Relaxed structures from a DFT study of an adatom of Cl on free-standing monolayer SnS (puckered)

They can include metastable forms and reference structures, such as a clean host or a free molecule. Learned potentials proposed many of the starting structures, and made any amorphous part.

A slab (ClS50Sn50, charge +2, net moment 1 μB), relaxed in r2SCAN+rVV10:
101
Lattice="19.7938 0 0 0 21.7673 0 0 0 19" pbc="T T F"
Sn 0.116 0.139 7.091
Sn 15.72 0.14 7.092
Sn 4.009 21.763 7.149
Sn 11.826 21.763 7.148
Sn 7.917 4.348 7.195
Sn 3.975 4.358 7.182
Sn 11.86 4.357 7.181
Sn 15.838 4.373 7.176
Sn 19.789 4.373 7.177
Sn 0.003 8.683 7.218
Sn 3.966 8.69 7.229
Sn 7.918 8.687 7.243
Sn 11.87 8.69 7.229
Sn 15.831 8.683 7.218
Sn 0.005 13.004 7.219
Sn 3.963 13.042 7.243
Sn 11.875 13.042 7.243
Sn 15.831 13.004 7.22
Sn 0.023 17.368 7.167
Sn 7.919 17.406 7.243
Sn 15.817 17.371 7.169
Sn 7.918 21.753 7.18
Sn 7.919 13.072 7.258
Sn 3.963 17.44 7.252
Sn 11.875 17.44 7.252
S 17.815 20.183 7.487
S 1.978 2.617 7.604
S 5.939 2.617 7.632
S 9.895 2.616 7.631
S 13.856 2.617 7.604
S 17.814 2.628 7.601
S 1.991 20.077 7.597
S 13.845 20.077 7.597
S 1.99 6.963 7.662
S 5.944 6.953 7.675
S 9.892 6.953 7.675
S 13.845 6.962 7.663
S 17.814 6.953 7.659
S 1.991 11.296 7.682
S 5.944 11.339 7.702
S 9.894 11.339 7.701
S 13.846 11.297 7.683
S 17.815 11.289 7.673
S 1.962 15.705 7.709
S 5.921 15.699 7.701
S 9.918 15.699 7.701
S 13.877 15.707 7.709
S 17.816 15.683 7.661
S 5.953 20.02 7.655
S 9.883 20.021 7.655
S 0.003 0.432 9.623
S 15.831 0.433 9.625
S 3.954 0.443 9.693
S 11.881 0.443 9.692
S 7.917 0.456 9.715
S 0.003 4.767 9.72
S 3.951 4.76 9.726
S 7.918 4.758 9.742
S 11.883 4.759 9.725
S 15.832 4.766 9.72
S 15.849 17.955 9.741
S 19.786 17.951 9.74
S 0.003 9.111 9.758
S 3.971 9.124 9.769
S 7.919 9.129 9.781
S 11.866 9.123 9.77
S 15.833 9.111 9.758
S 0 13.462 9.76
S 3.948 13.507 9.786
S 7.919 13.537 9.798
S 11.891 13.508 9.787
S 15.838 13.463 9.761
S 3.93 17.931 9.776
S 7.919 17.861 9.776
S 11.908 17.931 9.775
Sn 17.819 19.386 9.759
Sn 17.814 2.136 10.135
Sn 1.971 2.182 10.141
Sn 13.863 2.183 10.142
Sn 5.944 2.179 10.168
Sn 9.89 2.18 10.168
Sn 1.975 6.493 10.199
Sn 5.933 6.484 10.21
Sn 9.902 6.484 10.21
Sn 13.859 6.493 10.199
Sn 17.814 6.49 10.196
Sn 1.98 10.834 10.217
Sn 13.856 10.834 10.218
Sn 17.815 10.83 10.212
Sn 5.94 10.851 10.232
Sn 9.897 10.851 10.232
Sn 1.98 15.183 10.238
Sn 13.858 15.184 10.238
Sn 17.816 15.163 10.199
Sn 5.936 15.253 10.237
Sn 9.902 15.253 10.238
Sn 5.95 19.606 10.205
Sn 9.887 19.606 10.205
Sn 2.039 19.785 10.161
Sn 13.797 19.786 10.159
Cl 17.812 20.28 11.909

A slab (ClS50Sn50, charge +1), relaxed in r2SCAN+rVV10:
101
Lattice="19.7938 0 0 0 21.7673 0 0 0 19" pbc="T T F"
Sn 4.013 0.004 7.149
Sn 11.82 0.004 7.149
Sn 0.122 0.138 7.063
Sn 15.712 0.139 7.065
Sn 3.971 4.352 7.205
Sn 7.918 4.352 7.212
Sn 11.866 4.353 7.207
Sn 15.84 4.371 7.189
Sn 19.789 4.371 7.189
Sn 0.003 8.684 7.227
Sn 3.963 8.692 7.242
Sn 11.873 8.692 7.243
Sn 15.832 8.684 7.227
Sn 0.002 13.017 7.234
Sn 15.831 13.017 7.235
Sn 0.012 17.391 7.162
Sn 3.962 17.439 7.234
Sn 7.917 17.402 7.225
Sn 11.872 17.44 7.235
Sn 15.821 17.393 7.164
Sn 7.917 21.761 7.189
Sn 7.918 8.684 7.259
Sn 3.958 13.051 7.258
Sn 7.918 13.081 7.271
Sn 11.877 13.051 7.259
S 17.813 20.186 7.417
S 1.969 2.602 7.616
S 5.94 2.614 7.642
S 9.897 2.615 7.643
S 13.867 2.602 7.618
S 17.815 2.618 7.6
S 17.813 15.698 7.648
S 5.951 20.022 7.64
S 9.883 20.021 7.641
S 1.994 20.078 7.573
S 13.839 20.078 7.574
S 5.94 6.944 7.673
S 9.896 6.943 7.674
S 17.815 6.945 7.656
S 1.988 6.954 7.661
S 13.848 6.955 7.663
S 1.984 11.303 7.683
S 5.938 11.342 7.7
S 9.898 11.343 7.7
S 13.85 11.303 7.684
S 17.814 11.296 7.673
S 1.945 15.717 7.695
S 5.916 15.689 7.686
S 9.918 15.689 7.687
S 13.889 15.719 7.698
S 15.857 0.385 9.599
S 19.772 0.383 9.597
S 3.953 0.434 9.692
S 7.918 0.444 9.722
S 11.882 0.434 9.692
S 3.942 4.746 9.745
S 11.894 4.746 9.747
S -0.001 4.758 9.728
S 15.837 4.758 9.729
S 15.873 17.999 9.726
S 19.756 17.997 9.723
Sn 17.815 19.486 9.729
S 7.918 4.757 9.757
S 0.001 9.109 9.763
S 3.967 9.123 9.778
S 7.918 9.127 9.792
S 11.868 9.123 9.779
S 15.835 9.109 9.764
S 3.935 13.52 9.795
S 7.917 13.539 9.804
S 11.9 13.52 9.796
S 15.842 13.48 9.769
S 19.786 13.48 9.769
S 3.923 17.925 9.756
S 7.917 17.856 9.757
S 11.91 17.925 9.757
Sn 17.815 2.114 10.126
Sn 1.963 2.153 10.144
Sn 13.871 2.154 10.146
Sn 2.035 19.781 10.134
Sn 13.796 19.783 10.135
Sn 5.946 2.175 10.174
Sn 9.889 2.175 10.175
Sn 1.97 6.493 10.193
Sn 5.928 6.484 10.203
Sn 9.907 6.484 10.204
Sn 13.866 6.493 10.194
Sn 17.815 6.49 10.189
Sn 1.977 10.841 10.215
Sn 13.859 10.84 10.216
Sn 17.815 10.836 10.209
Sn 5.937 10.858 10.228
Sn 9.897 10.858 10.228
Sn 1.973 15.209 10.221
Sn 13.861 15.209 10.223
Sn 17.814 15.193 10.186
Sn 5.934 15.266 10.221
Sn 9.9 15.266 10.221
Sn 5.947 19.604 10.186
Sn 9.885 19.604 10.187
Cl 17.818 20.264 11.937

A slab (ClS50Sn50, net moment 1 μB), relaxed in r2SCAN+rVV10:
101
Lattice="19.7938 0 0 0 21.7673 0 0 0 19" pbc="T T F"
Sn 0.027 4.351 6.866
Sn 15.808 4.351 6.866
Sn 15.84 -0.001 7.014
Sn 19.79 -0.001 7.012
S 17.814 2.637 7.012
Sn 3.969 4.335 6.995
Sn 7.917 4.345 7.033
Sn 11.865 4.334 6.995
Sn 15.842 8.706 7.043
Sn 19.787 8.706 7.043
Sn 3.955 8.714 7.08
Sn 7.917 8.718 7.079
Sn 11.88 8.715 7.081
Sn 0.001 13.063 7.106
Sn 3.959 13.063 7.126
Sn 7.917 13.057 7.148
Sn 11.876 13.063 7.127
Sn 15.834 13.062 7.106
Sn 0.002 17.401 7.098
Sn 3.959 17.41 7.123
Sn 7.917 17.417 7.132
Sn 11.876 17.411 7.124
Sn 15.833 17.401 7.1
Sn 7.918 21.737 7.062
Sn 3.956 21.752 7.054
Sn 11.879 21.753 7.055
S 1.988 2.607 7.402
S 13.846 2.606 7.402
S 17.814 6.955 7.435
S 5.942 2.609 7.462
S 9.893 2.609 7.462
S 1.971 6.969 7.455
S 5.937 6.981 7.482
S 9.898 6.981 7.482
S 13.864 6.969 7.454
S 1.982 11.326 7.532
S 13.853 11.326 7.532
S 17.814 11.329 7.52
S 17.814 15.671 7.537
S 1.963 20.04 7.512
S 5.935 20.015 7.522
S 9.9 20.015 7.522
S 13.872 20.04 7.512
S 17.815 20.037 7.476
S 5.936 11.319 7.555
S 9.899 11.319 7.555
S 1.983 15.672 7.551
S 5.936 15.682 7.57
S 9.899 15.682 7.571
S 13.852 15.672 7.552
S 15.889 4.671 9.435
S 19.738 4.671 9.434
S 15.889 0.536 9.543
S 19.742 0.536 9.541
S 3.945 4.78 9.528
S 11.89 4.779 9.528
S 7.918 0.449 9.584
S 3.942 0.463 9.572
S 11.893 0.463 9.573
S 7.917 4.789 9.561
S 3.939 9.105 9.621
S 7.918 9.117 9.622
S 11.896 9.105 9.622
S 15.845 9.114 9.58
S 19.784 9.114 9.58
S 15.838 13.493 9.639
S 19.791 13.493 9.639
S 15.843 17.87 9.623
S 19.787 17.87 9.621
Sn 17.816 2.267 9.694
S 3.956 13.492 9.66
S 7.917 13.493 9.679
S 11.879 13.492 9.661
S 3.942 17.882 9.651
S 7.917 17.876 9.658
S 11.893 17.882 9.652
Sn 1.966 2.24 9.962
Sn 5.931 2.181 9.999
Sn 9.905 2.181 9.999
Sn 13.871 2.24 9.962
Sn 17.814 6.422 9.957
Sn 1.933 6.454 9.962
Sn 5.931 6.512 10.004
Sn 9.904 6.511 10.004
Sn 13.902 6.454 9.962
Sn 17.815 10.842 10.043
Sn 1.968 19.609 10.044
Sn 13.868 19.609 10.045
Sn 17.815 19.624 10.022
Sn 1.959 10.842 10.053
Sn 5.925 10.836 10.074
Sn 9.91 10.837 10.074
Sn 13.876 10.842 10.053
Sn 1.972 15.224 10.08
Sn 5.933 15.226 10.096
Sn 9.901 15.226 10.096
Sn 13.863 15.224 10.081
Sn 17.814 15.229 10.068
Sn 5.934 19.616 10.059
Sn 9.901 19.616 10.059
Cl 17.818 2.459 12.134

A slab (ClS50Sn50, net moment 1 μB), relaxed in r2SCAN+rVV10:
101
Lattice="19.7938 0 0 0 21.7673 0 0 0 19" pbc="T T F"
Sn 0.026 4.329 6.862
Sn 15.809 4.329 6.862
S 17.815 2.616 7.015
Sn 3.968 4.312 6.987
Sn 7.918 4.324 7.022
Sn 11.867 4.312 6.987
Sn 15.843 8.683 7.035
Sn 19.786 8.683 7.035
Sn 3.957 21.732 7.047
Sn 11.878 21.733 7.047
Sn 15.838 21.75 7.011
Sn 19.791 21.749 7.011
Sn 3.954 8.692 7.069
Sn 7.918 8.695 7.067
Sn 11.882 8.692 7.069
Sn 0.001 13.043 7.099
Sn 3.958 13.043 7.118
Sn 7.918 13.037 7.138
Sn 11.877 13.043 7.118
Sn 15.834 13.043 7.099
Sn 0.002 17.384 7.093
Sn 3.959 17.39 7.116
Sn 7.918 17.396 7.123
Sn 11.877 17.39 7.116
Sn 15.833 17.384 7.093
Sn 7.918 21.716 7.054
S 1.988 2.584 7.398
S 13.848 2.584 7.398
S 1.971 6.947 7.447
S 13.865 6.947 7.447
S 17.815 6.933 7.429
S 5.943 2.589 7.453
S 9.893 2.589 7.453
S 5.936 6.958 7.47
S 9.899 6.958 7.47
S 1.981 11.305 7.523
S 5.936 11.299 7.544
S 9.899 11.299 7.544
S 13.854 11.305 7.523
S 17.815 11.309 7.512
S 1.983 15.653 7.544
S 13.853 15.653 7.544
S 17.815 15.653 7.531
S 1.964 20.021 7.506
S 5.936 19.994 7.514
S 9.9 19.994 7.514
S 13.872 20.021 7.506
S 17.815 20.019 7.472
S 5.936 15.661 7.562
S 9.9 15.661 7.562
S 15.89 4.651 9.432
S 19.739 4.651 9.432
S 15.887 0.515 9.54
S 19.743 0.515 9.54
S 3.945 4.759 9.52
S 11.89 4.759 9.52
S 3.944 0.443 9.565
S 7.918 0.428 9.575
S 11.891 0.443 9.565
S 7.918 4.769 9.55
S 3.94 9.084 9.61
S 7.918 9.095 9.609
S 11.896 9.084 9.61
S 15.845 9.093 9.572
S 19.784 9.093 9.572
S 15.838 13.472 9.631
S 19.791 13.472 9.631
S 3.943 17.862 9.643
S 7.918 17.855 9.65
S 11.893 17.862 9.643
S 15.843 17.851 9.616
S 19.787 17.852 9.616
Sn 17.815 2.244 9.698
S 3.956 13.471 9.651
S 7.918 13.473 9.669
S 11.879 13.471 9.651
Sn 1.97 2.219 9.959
Sn 5.932 2.161 9.991
Sn 9.904 2.161 9.99
Sn 13.866 2.219 9.958
Sn 1.933 6.433 9.955
Sn 13.902 6.434 9.955
Sn 17.815 6.402 9.952
Sn 5.931 6.492 9.993
Sn 9.904 6.492 9.993
Sn 1.959 10.821 10.044
Sn 13.876 10.821 10.044
Sn 17.815 10.822 10.034
Sn 1.969 19.589 10.038
Sn 13.867 19.589 10.038
Sn 17.815 19.606 10.017
Sn 5.925 10.816 10.062
Sn 9.91 10.816 10.062
Sn 1.973 15.203 10.072
Sn 5.934 15.205 10.088
Sn 9.902 15.205 10.088
Sn 13.863 15.203 10.073
Sn 17.815 15.209 10.061
Sn 5.935 19.595 10.051
Sn 9.901 19.595 10.051
Cl 17.815 2.436 12.138

A slab (ClS50Sn50, net moment 1 μB), relaxed in HSE06:
101
Lattice="19.8228 0 0 0 22.1929 0 0 0 19" pbc="T T F"
Sn 0.023 4.418 6.857
Sn 15.835 4.418 6.857
Sn 3.974 4.403 6.963
Sn 7.929 4.415 6.992
Sn 11.884 4.403 6.962
Sn 3.96 8.865 7.021
Sn 7.929 8.867 7.02
Sn 11.898 8.865 7.021
Sn 15.865 8.854 6.996
Sn 19.816 8.854 6.996
Sn 0.001 13.302 7.045
Sn 15.858 13.302 7.045
Sn 0.002 17.732 7.05
Sn 15.857 17.733 7.049
Sn 3.961 22.174 7.022
Sn 7.929 22.154 7.021
Sn 11.897 22.174 7.022
Sn 15.865 22.189 6.991
Sn 19.816 22.189 6.991
S 17.841 2.712 7.053
Sn 3.964 13.301 7.058
Sn 7.929 13.297 7.069
Sn 11.894 13.301 7.058
Sn 3.963 17.742 7.064
Sn 11.896 17.742 7.064
Sn 7.929 17.75 7.07
S 1.991 2.671 7.333
S 13.867 2.671 7.333
S 5.952 2.677 7.38
S 9.906 2.677 7.38
S 1.977 7.12 7.367
S 5.945 7.129 7.383
S 9.914 7.13 7.383
S 13.882 7.121 7.367
S 17.84 7.104 7.351
S 1.984 11.564 7.422
S 5.947 11.558 7.437
S 9.912 11.559 7.437
S 13.875 11.564 7.422
S 17.841 11.567 7.415
S 1.984 16 7.445
S 13.875 16 7.444
S 17.841 15.999 7.436
S 5.942 20.429 7.429
S 9.917 20.429 7.429
S 1.963 20.461 7.433
S 13.895 20.461 7.433
S 17.841 20.456 7.403
S 5.944 16.012 7.455
S 9.915 16.013 7.455
S 15.896 4.803 9.406
S 19.785 4.803 9.406
S 3.953 0.491 9.533
S 7.929 0.47 9.535
S 11.906 0.492 9.533
S 15.898 0.551 9.518
S 19.783 0.551 9.519
S 3.953 4.891 9.485
S 7.929 4.908 9.51
S 11.905 4.892 9.485
S 3.952 9.313 9.549
S 7.929 9.317 9.55
S 11.906 9.313 9.549
S 15.865 9.316 9.521
S 19.816 9.316 9.521
S -0.002 13.773 9.568
S 3.964 13.774 9.58
S 7.929 13.779 9.59
S 11.895 13.774 9.58
S 15.86 13.774 9.568
S 3.951 18.242 9.584
S 7.929 18.239 9.59
S 11.908 18.242 9.584
S 15.864 18.23 9.567
S 19.817 18.23 9.567
Sn 17.841 2.233 9.702
Sn 5.945 2.208 9.909
Sn 9.914 2.209 9.909
Sn 1.982 2.274 9.882
Sn 13.877 2.275 9.881
Sn 17.84 6.545 9.864
Sn 1.941 6.578 9.872
Sn 5.94 6.634 9.899
Sn 9.918 6.634 9.899
Sn 13.917 6.578 9.872
Sn 1.967 11.048 9.937
Sn 13.892 11.048 9.937
Sn 17.841 11.047 9.929
Sn 17.841 19.976 9.935
Sn 5.938 11.046 9.95
Sn 9.921 11.046 9.95
Sn 1.978 15.506 9.963
Sn 5.943 15.511 9.972
Sn 9.915 15.511 9.972
Sn 13.881 15.506 9.963
Sn 17.841 15.509 9.957
Sn 1.974 19.967 9.954
Sn 5.944 19.979 9.954
Sn 9.914 19.979 9.954
Sn 13.884 19.967 9.953
Cl 17.84 2.425 12.143

A slab (ClS50Sn50, charge -1), relaxed in r2SCAN+rVV10:
101
Lattice="19.7938 0 0 0 21.7673 0 0 0 19" pbc="T T F"
Sn 15.909 4.227 6.696
Sn 19.72 4.227 6.697
Sn 3.918 4.314 6.736
Sn 7.918 4.346 6.734
Sn 11.917 4.313 6.736
Sn 3.948 8.708 6.711
Sn 7.918 8.691 6.717
Sn 11.888 8.708 6.709
Sn 15.845 8.676 6.703
Sn 19.784 8.676 6.704
Sn -0.002 13.081 6.716
Sn 3.959 13.074 6.714
Sn 7.918 13.081 6.711
Sn 11.876 13.074 6.714
Sn 15.838 13.081 6.715
Sn 3.957 17.439 6.733
Sn 7.918 17.422 6.731
Sn 11.878 17.439 6.734
Sn 0.006 17.452 6.743
Sn 15.83 17.453 6.744
Sn 7.918 21.762 6.749
Sn 15.877 0.044 6.765
Sn 19.753 0.045 6.764
Sn 3.939 21.754 6.752
Sn 11.896 21.753 6.753
S 17.814 2.517 7.055
S 17.815 6.949 7.137
S 1.988 6.983 7.131
S 5.929 6.965 7.137
S 9.907 6.965 7.136
S 13.848 6.983 7.129
S 1.976 11.344 7.131
S 5.943 11.342 7.133
S 9.892 11.342 7.133
S 13.859 11.344 7.131
S 17.815 11.349 7.133
S 1.985 15.698 7.147
S 5.94 15.688 7.147
S 9.895 15.688 7.147
S 13.851 15.698 7.147
S 1.967 2.553 7.177
S 5.935 2.619 7.166
S 9.9 2.619 7.167
S 13.868 2.553 7.177
S 17.815 15.712 7.153
S 1.985 20.03 7.186
S 5.945 20.03 7.18
S 9.89 20.03 7.181
S 13.85 20.03 7.187
S 17.815 20.033 7.158
S 0.004 4.765 9.23
S 15.831 4.765 9.229
S 3.962 9.168 9.234
S 7.918 9.151 9.237
S 11.874 9.167 9.233
S 15.837 9.157 9.225
S 19.792 9.156 9.226
S 0 13.523 9.241
S 3.958 13.51 9.239
S 7.918 13.512 9.237
S 11.878 13.51 9.239
S 15.836 13.523 9.24
S 0.01 0.352 9.306
S 3.964 0.436 9.281
S 11.871 0.435 9.281
S 15.825 0.351 9.307
S 7.917 0.451 9.272
S 3.941 4.785 9.252
S 7.918 4.809 9.254
S 11.895 4.785 9.251
S 3.973 17.843 9.261
S 7.917 17.841 9.263
S 11.862 17.843 9.261
S 0.012 17.855 9.27
S 15.824 17.855 9.271
Sn 1.94 2.14 9.711
Sn 13.895 2.139 9.711
Sn 5.929 2.177 9.694
Sn 9.906 2.176 9.694
Sn 17.814 6.45 9.669
Sn 1.933 6.502 9.656
Sn 5.917 6.527 9.664
Sn 9.919 6.527 9.663
Sn 13.902 6.502 9.655
Sn 1.972 10.886 9.657
Sn 5.939 10.894 9.659
Sn 9.897 10.893 9.658
Sn 13.863 10.887 9.656
Sn 17.815 10.88 9.656
Sn 5.935 15.245 9.673
Sn 9.9 15.245 9.673
Sn 1.978 15.256 9.673
Sn 13.857 15.255 9.673
Sn 17.815 15.261 9.676
Sn 1.972 19.593 9.716
Sn 5.936 19.574 9.702
Sn 9.899 19.574 9.703
Sn 13.864 19.593 9.716
Sn 17.815 19.632 9.717
Sn 17.815 1.907 10.186
Cl 17.822 0.545 12.304

A slab (ClS50Sn50, charge -1), relaxed in HSE06:
101
Lattice="19.8228 0 0 0 22.1929 0 0 0 19" pbc="T T F"
Sn 15.938 4.271 6.671
Sn 19.743 4.271 6.671
Sn 3.917 4.363 6.711
Sn 7.929 4.406 6.706
Sn 11.942 4.363 6.711
Sn 3.95 8.849 6.676
Sn 7.929 8.832 6.679
Sn 11.908 8.849 6.676
Sn 15.87 8.82 6.669
Sn 19.811 8.82 6.669
Sn 3.962 13.306 6.676
Sn 7.929 13.309 6.671
Sn 11.896 13.306 6.676
Sn 15.862 13.317 6.683
Sn 19.82 13.317 6.683
Sn 7.929 17.735 6.697
Sn 0.005 17.78 6.727
Sn 3.965 17.756 6.704
Sn 11.894 17.756 6.704
Sn 15.854 17.78 6.727
Sn 3.948 22.155 6.734
Sn 7.929 22.16 6.726
Sn 11.91 22.154 6.734
Sn 15.9 0.027 6.772
Sn 19.781 0.028 6.772
S 17.84 2.566 6.993
S 1.977 11.575 7.047
S 5.949 11.571 7.045
S 9.91 11.571 7.045
S 13.882 11.575 7.047
S 1.968 2.595 7.113
S 13.89 2.595 7.113
S 5.943 2.676 7.094
S 9.915 2.676 7.094
S 1.987 7.125 7.056
S 5.936 7.106 7.055
S 9.922 7.106 7.055
S 13.872 7.125 7.056
S 17.841 7.091 7.06
S 17.841 11.583 7.053
S 1.985 16.018 7.07
S 5.949 15.998 7.06
S 9.91 15.998 7.06
S 13.874 16.019 7.07
S 17.841 16.036 7.081
S 1.991 20.431 7.119
S 5.956 20.424 7.108
S 9.903 20.424 7.109
S 13.868 20.431 7.119
S 17.841 20.437 7.11
S 7.929 0.467 9.239
S 0.001 4.865 9.194
S 3.945 4.886 9.215
S 7.929 4.913 9.216
S 11.913 4.886 9.215
S 15.857 4.866 9.194
S 7.929 9.338 9.187
S 15.862 9.346 9.181
S 19.82 9.346 9.181
S 3.966 9.356 9.188
S 11.892 9.356 9.188
S 0 13.797 9.199
S 3.963 13.78 9.192
S 7.929 13.779 9.187
S 11.895 13.78 9.192
S 15.859 13.797 9.199
S 0.014 18.214 9.247
S 3.986 18.189 9.223
S 7.929 18.185 9.222
S 11.873 18.189 9.223
S 15.845 18.214 9.247
S 0.028 0.343 9.311
S 15.831 0.343 9.31
S 3.978 0.448 9.254
S 11.881 0.448 9.254
Sn 1.952 2.15 9.639
Sn 13.907 2.149 9.639
Sn 5.942 2.195 9.614
Sn 9.917 2.195 9.614
Sn 1.932 6.603 9.573
Sn 5.923 6.631 9.574
Sn 9.935 6.631 9.574
Sn 13.926 6.603 9.573
Sn 17.841 6.558 9.583
Sn 1.973 11.078 9.563
Sn 5.947 11.083 9.561
Sn 9.911 11.083 9.561
Sn 13.885 11.078 9.563
Sn 17.841 11.071 9.567
Sn 1.984 15.528 9.584
Sn 5.945 15.515 9.577
Sn 9.913 15.515 9.577
Sn 13.875 15.528 9.584
Sn 17.841 15.535 9.592
Sn 5.949 19.922 9.619
Sn 9.909 19.922 9.619
Sn 1.985 19.95 9.639
Sn 13.874 19.95 9.639
Sn 17.841 19.983 9.653
Sn 17.841 1.888 10.177
Cl 17.841 0.607 12.331

A slab (ClS50Sn50, charge -2, net moment 1 μB), relaxed in r2SCAN+rVV10:
101
Lattice="19.7938 0 0 0 21.7673 0 0 0 19" pbc="T T F"
Sn 15.905 4.235 6.683
Sn 19.724 4.234 6.685
Sn 3.928 4.316 6.713
Sn 7.918 4.342 6.698
Sn 11.909 4.316 6.713
Sn 3.953 8.71 6.691
Sn 7.918 8.694 6.685
Sn 11.882 8.71 6.687
Sn 15.842 8.682 6.688
Sn 19.787 8.681 6.689
Sn -0.002 13.073 6.695
Sn 3.962 13.072 6.69
Sn 7.917 13.073 6.675
Sn 11.872 13.07 6.688
Sn 15.836 13.073 6.694
Sn 0.001 17.443 6.719
Sn 3.958 17.43 6.706
Sn 7.918 17.41 6.691
Sn 11.876 17.43 6.705
Sn 15.83 17.444 6.72
Sn 11.893 21.749 6.725
Sn 3.941 21.752 6.727
Sn 7.916 21.75 6.712
Sn 15.875 0.042 6.753
Sn 19.757 0.041 6.753
S 17.815 2.526 7.069
S 5.94 2.616 7.13
S 9.899 2.615 7.129
S 1.991 6.986 7.111
S 5.935 6.97 7.108
S 9.902 6.97 7.106
S 13.845 6.988 7.109
S 17.815 6.956 7.116
S 1.98 11.344 7.112
S 5.942 11.341 7.104
S 9.891 11.341 7.102
S 13.855 11.343 7.11
S 17.814 11.341 7.111
S 1.98 15.696 7.12
S 5.941 15.681 7.109
S 9.894 15.681 7.108
S 13.853 15.696 7.119
S 17.813 15.702 7.122
S 5.943 20.023 7.138
S 9.892 20.022 7.137
S 17.816 20.035 7.139
S 1.974 2.565 7.156
S 13.864 2.566 7.158
S 1.981 20.036 7.161
S 13.854 20.033 7.159
S 7.918 0.444 9.243
S 0.012 4.779 9.216
S 3.953 4.785 9.235
S 7.919 4.811 9.227
S 11.885 4.786 9.235
S 15.824 4.782 9.214
S 0.003 9.16 9.217
S 3.967 9.165 9.222
S 7.918 9.16 9.214
S 11.868 9.166 9.219
S 15.833 9.158 9.216
S 0 13.519 9.226
S 3.96 13.507 9.224
S 7.917 13.512 9.212
S 11.875 13.506 9.222
S 15.833 13.52 9.225
S 3.974 17.835 9.241
S 7.918 17.841 9.231
S 11.86 17.834 9.24
S 0.018 0.358 9.3
S 3.968 0.434 9.263
S 11.87 0.432 9.26
S 15.82 0.356 9.3
S 0.01 17.856 9.25
S 15.825 17.855 9.252
Sn 1.95 6.505 9.64
Sn 5.925 6.528 9.642
Sn 9.913 6.528 9.64
Sn 13.886 6.508 9.639
Sn 17.814 6.46 9.65
Sn 1.981 10.886 9.643
Sn 5.941 10.896 9.639
Sn 9.895 10.897 9.638
Sn 13.853 10.885 9.642
Sn 17.814 10.879 9.64
Sn 5.938 15.242 9.647
Sn 9.897 15.24 9.646
Sn 1.951 2.14 9.694
Sn 13.885 2.138 9.696
Sn 5.933 2.17 9.666
Sn 9.902 2.17 9.664
Sn 1.982 15.249 9.653
Sn 13.851 15.248 9.652
Sn 17.813 15.255 9.652
Sn 1.979 19.583 9.695
Sn 5.938 19.568 9.67
Sn 9.897 19.569 9.669
Sn 13.854 19.583 9.693
Sn 17.815 19.622 9.698
Sn 17.814 1.925 10.142
Cl 17.818 0.606 12.325

A slab (ClS50Sn50, charge +1), relaxed in HSE06:
101
Lattice="19.8228 0 0 0 22.1929 0 0 0 19" pbc="T T F"
Sn 4.016 4.428 7.147
Sn 11.845 4.427 7.147
Sn 11.878 8.849 7.137
Sn 3.985 8.851 7.136
Sn 3.967 0.024 7.228
Sn 11.888 0.021 7.228
Sn 7.93 4.409 7.158
Sn 0.102 4.578 7.154
Sn 15.761 4.574 7.156
Sn 7.932 8.832 7.155
Sn 0.005 8.872 7.151
Sn 15.857 8.87 7.151
Sn 0.004 13.262 7.16
Sn 3.977 13.271 7.163
Sn 7.93 13.273 7.162
Sn 11.882 13.27 7.163
Sn 15.855 13.261 7.161
Sn 0.004 17.672 7.183
Sn 3.965 17.717 7.198
Sn 11.891 17.716 7.198
Sn 15.852 17.672 7.183
Sn 7.928 17.755 7.212
Sn 0.022 22.119 7.157
Sn 15.832 22.118 7.16
Sn 7.928 22.175 7.203
S 1.982 2.738 7.539
S 13.878 2.736 7.54
S 1.989 7.109 7.537
S 13.874 7.106 7.537
S 1.995 11.539 7.549
S 5.959 11.531 7.549
S 9.901 11.531 7.549
S 13.865 11.538 7.549
S 5.962 2.668 7.575
S 9.898 2.667 7.576
S 17.844 2.832 7.568
S 5.945 7.097 7.55
S 9.917 7.096 7.551
S 17.843 7.134 7.55
S 17.841 11.521 7.552
S 1.989 15.963 7.578
S 5.951 16.013 7.59
S 9.904 16.013 7.591
S 13.867 15.962 7.579
S 17.84 15.955 7.577
S 17.839 20.434 7.59
S 1.965 20.458 7.629
S 5.918 20.461 7.608
S 9.937 20.46 7.609
S 13.889 20.456 7.631
S 0.015 0.502 9.733
S 7.928 0.454 9.728
S 11.92 0.549 9.743
S 15.841 0.498 9.737
S 3.936 0.55 9.743
S 3.961 4.886 9.68
S 7.931 4.91 9.683
S 11.901 4.884 9.68
S 0.034 4.957 9.661
S 15.832 4.954 9.663
S 0.013 9.318 9.679
S 3.972 9.319 9.661
S 7.931 9.298 9.682
S 11.889 9.317 9.661
S 15.849 9.317 9.679
S 0.004 13.726 9.69
S 3.98 13.744 9.692
S 11.878 13.743 9.692
S 15.854 13.725 9.69
S 7.928 13.753 9.69
S -0.002 18.159 9.714
S 3.954 18.205 9.729
S 7.927 18.25 9.74
S 11.9 18.203 9.729
S 15.857 18.159 9.715
Sn 17.838 1.852 9.752
Sn 5.972 2.221 10.113
Sn 9.885 2.221 10.113
Sn 2.068 2.417 10.078
Sn 13.789 2.414 10.08
Sn 5.957 6.642 10.079
Sn 9.905 6.641 10.08
Sn 2.002 6.684 10.076
Sn 13.861 6.681 10.076
Sn 17.843 6.662 10.082
Sn 5.954 11.047 10.075
Sn 9.907 11.046 10.075
Sn 1.995 11.057 10.076
Sn 13.866 11.056 10.076
Sn 17.842 11.05 10.08
Sn 17.84 15.445 10.102
Sn 1.987 15.456 10.101
Sn 5.951 15.478 10.108
Sn 9.906 15.478 10.108
Sn 13.871 15.454 10.101
Sn 1.983 19.879 10.143
Sn 13.871 19.877 10.145
Sn 17.839 19.853 10.114
Sn 5.941 19.968 10.128
Sn 9.913 19.967 10.128
Cl 17.849 2.823 11.864
